Relaxed crystal structures

YBi3Fe4O12 (Pm), relaxed in r2SCAN+U:
{"group": "Pm", "cell": {"a": 5.654, "b": 7.762, "c": 5.401, "beta": 90.04}, "sites": [["Y", "1a", 0.06, 0, 0.985], ["Bi", "1a", 0.5471, 0, 0.51], ["Bi", "1b", 0.4454, 0.5, 0.4886], ["Bi", "1b", 0.9525, 0.5, 0.008], ["Fe", "2c", -0.0063, 0.2458, 0.5015], ["Fe", "2c", 0.4994, 0.248, 0.0005], ["O", "1a", 0.4541, 0, 0.1], ["O", "1a", 0.9658, 0, 0.392], ["O", "1b", 0.0207, 0.5, 0.598], ["O", "1b", 0.5213, 0.5, 0.9038], ["O", "2c", 0.2856, 0.1939, 0.7074], ["O", "2c", 0.8001, 0.1958, 0.813], ["O", "2c", 0.6865, 0.2938, 0.3144], ["O", "2c", 0.1906, 0.2936, 0.1945]]}

LaBi3Fe4O12 (Pm), relaxed in r2SCAN+U:
{"group": "Pm", "cell": {"a": 3.83, "b": 3.715, "c": 19.035, "beta": 87.06}, "sites": [["La", "1a", 0.05, 0, 0], ["Bi", "1a", -0.0537, 0, 0.2495], ["Bi", "1a", -0.0287, 0, 0.4992], ["Bi", "1a", -0.0106, 0, 0.7483], ["Fe", "1b", 0.5189, 0.5, 0.1424], ["Fe", "1b", 0.5415, 0.5, 0.3925], ["Fe", "1b", 0.5598, 0.5, 0.6416], ["Fe", "1b", 0.5764, 0.5, 0.8906], ["O", "1b", 0.5412, 0.5, 0.0453], ["O", "1b", 0.5926, 0.5, 0.2943], ["O", "1b", 0.6106, 0.5, 0.5434], ["O", "1b", 0.6298, 0.5, 0.7926], ["O", "1a", 0.526, 0, 0.1774], ["O", "1b", 0.0182, 0.5, 0.1721], ["O", "1a", 0.5508, 0, 0.4265], ["O", "1b", 0.0427, 0.5, 0.4231], ["O", "1a", 0.5691, 0, 0.6756], ["O", "1b", 0.0609, 0.5, 0.6722], ["O", "1a", 0.5701, 0, 0.9242], ["O", "1b", 0.0701, 0.5, 0.9228]]}

BaBi3Fe4O12 (Pm), relaxed in r2SCAN+U:
{"group": "Pm", "cell": {"a": 3.808, "b": 3.703, "c": 19.446, "beta": 87.02}, "sites": [["Ba", "1a", 0.05, 0, 0], ["Bi", "1a", -0.0513, 0, 0.2399], ["Bi", "1a", -0.0306, 0, 0.4868], ["Bi", "1a", -0.0163, 0, 0.7332], ["Fe", "1b", 0.5183, 0.5, 0.1342], ["Fe", "1b", 0.5367, 0.5, 0.3814], ["Fe", "1b", 0.552, 0.5, 0.6277], ["Fe", "1b", 0.5582, 0.5, 0.8712], ["O", "1b", 0.5411, 0.5, 0.0398], ["O", "1b", 0.5857, 0.5, 0.286], ["O", "1b", 0.6009, 0.5, 0.5323], ["O", "1b", 0.6127, 0.5, 0.7756], ["O", "1a", 0.5227, 0, 0.1699], ["O", "1b", 0.016, 0.5, 0.1655], ["O", "1a", 0.5428, 0, 0.4164], ["O", "1b", 0.036, 0.5, 0.4133], ["O", "1a", 0.5581, 0, 0.6623], ["O", "1b", 0.0516, 0.5, 0.6593], ["O", "1a", 0.5926, 0, 0.8953], ["O", "1b", 0.0737, 0.5, 0.8973]]}

Sr3BiFe4O12 (Pmm2), relaxed in r2SCAN+U:
{"group": "Pmm2", "cell": {"a": 3.88, "b": 15.537, "c": 3.881}, "sites": [["Sr", "1a", 0, 0, 0], ["Sr", "2g", 0, 0.2451, 0.0023], ["Bi", "1b", 0, 0.5, 0.1117], ["Fe", "2h", 0.5, 0.1233, 0.5001], ["Fe", "2h", 0.5, 0.3705, 0.5059], ["O", "1c", 0.5, 0, 0.4999], ["O", "1d", 0.5, 0.5, 0.4448], ["O", "2g", 0, 0.1253, 0.4995], ["O", "2g", 0, 0.3822, 0.4688], ["O", "2h", 0.5, 0.1248, 0.9999], ["O", "2h", 0.5, 0.2494, 0.4989], ["O", "2h", 0.5, 0.3739, 0.989]]}

YBi3Fe4O12 (Pm), relaxed in r2SCAN+U:
{"group": "Pm", "cell": {"a": 3.898, "b": 3.638, "c": 19.72, "beta": 81.33}, "sites": [["Y", "1a", 0, 0, 0], ["Bi", "1a", 0.2547, 0, 0.2687], ["Bi", "1a", 0.1548, 0, 0.5146], ["Bi", "1a", 0.06, 0, 0.7608], ["Fe", "1b", 0.873, 0.5, 0.1639], ["Fe", "1b", 0.7721, 0.5, 0.41], ["Fe", "1b", 0.6755, 0.5, 0.6563], ["Fe", "1b", 0.5731, 0.5, 0.9015], ["O", "1b", 0.9451, 0.5, 0.0688], ["O", "1b", 0.8701, 0.5, 0.3153], ["O", "1b", 0.7737, 0.5, 0.5615], ["O", "1b", 0.6685, 0.5, 0.807], ["O", "1a", 0.863, 0, 0.2004], ["O", "1b", 0.3584, 0.5, 0.195], ["O", "1a", 0.7635, 0, 0.4467], ["O", "1b", 0.2593, 0.5, 0.4403], ["O", "1a", 0.6665, 0, 0.6928], ["O", "1b", 0.1622, 0.5, 0.6868], ["O", "1a", 0.5398, 0, 0.9481], ["O", "1b", 0.0579, 0.5, 0.9246]]}

Sr3YFe4O12 (Amm2), relaxed in r2SCAN+U:
{"group": "Amm2", "cell": {"a": 3.849, "b": 3.873, "c": 32.557}, "sites": [["Y", "2a", 0, 0, 0], ["Sr", "2a", 0, 0, 0.6404], ["Sr", "2a", 0, 0, 0.7587], ["Sr", "2a", 0, 0, 0.8748], ["Fe", "2b", 0.5, 0, 0.0838], ["Fe", "2b", 0.5, 0, 0.2008], ["Fe", "2b", 0.5, 0, 0.3194], ["Fe", "2b", 0.5, 0, 0.4406], ["O", "2b", 0.5, 0, 0.0277], ["O", "2b", 0.5, 0, 0.1422], ["O", "2b", 0.5, 0, 0.2602], ["O", "2b", 0.5, 0, 0.3837], ["O", "2a", 0, 0, 0.0804], ["O", "2b", 0.5, 0, 0.588], ["O", "2a", 0, 0, 0.2016], ["O", "2b", 0.5, 0, 0.7019], ["O", "2a", 0, 0, 0.322], ["O", "2b", 0.5, 0, 0.8214], ["O", "2a", 0, 0, 0.4649], ["O", "2b", 0.5, 0, 0.9468]]}

TlSr3Fe4O12 (Amm2), relaxed in r2SCAN+U:
{"group": "Amm2", "cell": {"a": 3.796, "b": 3.848, "c": 33.292}, "sites": [["Tl", "2a", 0, 0, 0], ["Sr", "2a", 0, 0, 0.6437], ["Sr", "2a", 0, 0, 0.7604], ["Sr", "2a", 0, 0, 0.8756], ["Fe", "2b", 0.5, 0, 0.0861], ["Fe", "2b", 0.5, 0, 0.2028], ["Fe", "2b", 0.5, 0, 0.3198], ["Fe", "2b", 0.5, 0, 0.439], ["O", "2b", 0.5, 0, 0.0271], ["O", "2b", 0.5, 0, 0.1467], ["O", "2b", 0.5, 0, 0.2612], ["O", "2b", 0.5, 0, 0.3831], ["O", "2a", 0, 0, 0.0857], ["O", "2b", 0.5, 0, 0.5907], ["O", "2a", 0, 0, 0.204], ["O", "2b", 0.5, 0, 0.7041], ["O", "2a", 0, 0, 0.3225], ["O", "2b", 0.5, 0, 0.8216], ["O", "2a", 0, 0, 0.4625], ["O", "2b", 0.5, 0, 0.9419]]}

KFe4Nb3O12 (P1), relaxed in r2SCAN+U:
{"group": "P1", "cell": {"a": 3.822, "b": 4.305, "c": 15.827, "alpha": 97.63, "beta": 90.54, "gamma": 90.17}, "sites": [["K", "1a", 0, 0, 0], ["Fe", "1a", 0.0279, 0.7335, 0.5512], ["Fe", "1a", 0.4731, 0.8294, 0.73], ["Fe", "1a", 0.5328, 0.2115, 0.514], ["Fe", "1a", 0.9783, 0.303, 0.6887], ["Nb", "1a", 0.4945, 0.4484, 0.8733], ["Nb", "1a", 0.5052, 0.5941, 0.131], ["Nb", "1a", 0.5157, 0.5871, 0.3708], ["O", "1a", 0.0047, 0.5126, 0.1149], ["O", "1a", 0.0164, 0.6673, 0.3924], ["O", "1a", 0.0288, 0.2376, 0.5581], ["O", "1a", 0.4918, 0.3264, 0.7355], ["O", "1a", 0.4944, 0.8767, 0.8649], ["O", "1a", 0.5001, 0.4677, 0.991], ["O", "1a", 0.5055, 0.0021, 0.1218], ["O", "1a", 0.5105, 0.5881, 0.2523], ["O", "1a", 0.5155, 0.1691, 0.382], ["O", "1a", 0.5199, 0.7166, 0.5112], ["O", "1a", 0.979, 0.8017, 0.6871], ["O", "1a", 0.9944, 0.3656, 0.8579]]}

RbFe4Nb3O12 (P1), relaxed in r2SCAN+U:
{"group": "P1", "cell": {"a": 3.828, "b": 4.351, "c": 15.87, "alpha": 97.75, "beta": 90.56, "gamma": 90.18}, "sites": [["Rb", "1a", 0, 0, 0], ["Fe", "1a", 0.0288, 0.7363, 0.5528], ["Fe", "1a", 0.4753, 0.8309, 0.7284], ["Fe", "1a", 0.5329, 0.2139, 0.5173], ["Fe", "1a", 0.9789, 0.3062, 0.6908], ["Nb", "1a", 0.494, 0.4558, 0.8727], ["Nb", "1a", 0.5052, 0.6012, 0.1362], ["Nb", "1a", 0.5165, 0.5859, 0.3747], ["O", "1a", 0.0045, 0.5207, 0.1189], ["O", "1a", 0.0169, 0.6677, 0.3952], ["O", "1a", 0.0292, 0.2405, 0.5596], ["O", "1a", 0.4913, 0.3271, 0.7347], ["O", "1a", 0.494, 0.8762, 0.8619], ["O", "1a", 0.4998, 0.4799, 0.9905], ["O", "1a", 0.5057, 0.0049, 0.1291], ["O", "1a", 0.5105, 0.5913, 0.2561], ["O", "1a", 0.5162, 0.1738, 0.3853], ["O", "1a", 0.52, 0.7197, 0.5131], ["O", "1a", 0.98, 0.8038, 0.6872], ["O", "1a", 0.9939, 0.3718, 0.8566]]}

RbFe4Pa3O12 (Amm2), relaxed in r2SCAN+U:
{"group": "Amm2", "cell": {"a": 4.309, "b": 4.315, "c": 31.611}, "sites": [["Rb", "2b", 0.5, 0, 0.5698], ["Pa", "2a", 0, 0, 0.0003], ["Pa", "2a", 0, 0, 0.141], ["Pa", "2a", 0, 0, 0.8667], ["Fe", "2b", 0.5, 0, 0.2163], ["Fe", "2a", 0, 0, 0.7176], ["Fe", "2b", 0.5, 0, 0.7895], ["Fe", "2a", 0, 0, 0.2897], ["O", "2a", 0, 0, 0.0753], ["O", "2a", 0, 0, 0.2155], ["O", "2a", 0, 0, 0.932], ["O", "2a", 0, 0, 0.7893], ["O", "2b", 0.5, 0, 0.0072], ["O", "2a", 0, 0, 0.5072], ["O", "2b", 0.5, 0, 0.147], ["O", "2a", 0, 0, 0.6478], ["O", "2b", 0.5, 0, 0.8566], ["O", "2a", 0, 0, 0.3563], ["O", "2b", 0.5, 0, 0.7206], ["O", "2b", 0.5, 0, 0.2831]]}

KFe4Pa3O12 (Amm2), relaxed in r2SCAN+U:
{"group": "Amm2", "cell": {"a": 4.302, "b": 4.308, "c": 31.546}, "sites": [["K", "2b", 0.5, 0, 0.567], ["Pa", "2a", 0, 0, 0.0013], ["Pa", "2a", 0, 0, 0.1409], ["Pa", "2a", 0, 0, 0.8672], ["Fe", "2b", 0.5, 0, 0.2163], ["Fe", "2a", 0, 0, 0.7176], ["Fe", "2b", 0.5, 0, 0.7898], ["Fe", "2a", 0, 0, 0.29], ["O", "2a", 0, 0, 0.0752], ["O", "2a", 0, 0, 0.2157], ["O", "2a", 0, 0, 0.9328], ["O", "2a", 0, 0, 0.7896], ["O", "2b", 0.5, 0, 0.0091], ["O", "2a", 0, 0, 0.5091], ["O", "2b", 0.5, 0, 0.1466], ["O", "2a", 0, 0, 0.6475], ["O", "2b", 0.5, 0, 0.857], ["O", "2a", 0, 0, 0.3568], ["O", "2b", 0.5, 0, 0.7207], ["O", "2b", 0.5, 0, 0.2834]]}

NaFe4Nb3O12 (P1), relaxed in r2SCAN+U:
{"group": "P1", "cell": {"a": 3.802, "b": 4.299, "c": 15.748, "alpha": 97.43, "beta": 90.42, "gamma": 89.95}, "sites": [["Na", "1a", 0, 0, 0], ["Fe", "1a", 0.0216, 0.6786, 0.5407], ["Fe", "1a", 0.4794, 0.7679, 0.7232], ["Fe", "1a", 0.5291, 0.1598, 0.5017], ["Fe", "1a", 0.9809, 0.2395, 0.6784], ["Nb", "1a", 0.495, 0.3811, 0.8651], ["Nb", "1a", 0.5035, 0.539, 0.1161], ["Nb", "1a", 0.5107, 0.5388, 0.3578], ["O", "1a", 0.0032, 0.4502, 0.1029], ["O", "1a", 0.0115, 0.6211, 0.3802], ["O", "1a", 0.0254, 0.1815, 0.5473], ["O", "1a", 0.4937, 0.264, 0.7268], ["O", "1a", 0.4944, 0.8102, 0.8594], ["O", "1a", 0.4996, 0.3803, 0.9825], ["O", "1a", 0.503, -0.0558, 0.1016], ["O", "1a", 0.5073, 0.5394, 0.2388], ["O", "1a", 0.5118, 0.1197, 0.369], ["O", "1a", 0.5147, 0.6637, 0.4998], ["O", "1a", 0.9814, 0.7395, 0.6783], ["O", "1a", 0.9951, 0.292, 0.849]]}

AcBi3Fe4O12 (Pm), relaxed in r2SCAN+U:
{"group": "Pm", "cell": {"a": 5.65, "b": 7.9, "c": 5.488, "beta": 89.3}, "sites": [["Ac", "1a", 0.03, 0, 0.995], ["Bi", "1a", 0.5401, 0, 0.5025], ["Bi", "1b", 0.447, 0.5, 0.4983], ["Bi", "1b", 0.9382, 0.5, 0.0025], ["Fe", "2c", -0.0042, 0.2538, 0.505], ["Fe", "2c", 0.4945, 0.2542, 0.0036], ["O", "1a", 0.4896, 0, 0.0943], ["O", "1a", 0.9683, 0, 0.4535], ["O", "1b", 0.0368, 0.5, 0.5979], ["O", "1b", 0.5185, 0.5, 0.9163], ["O", "2c", 0.299, 0.2049, 0.7052], ["O", "2c", 0.7963, 0.2298, 0.8077], ["O", "2c", 0.7007, 0.2918, 0.3053], ["O", "2c", 0.2014, 0.2931, 0.2083]]}
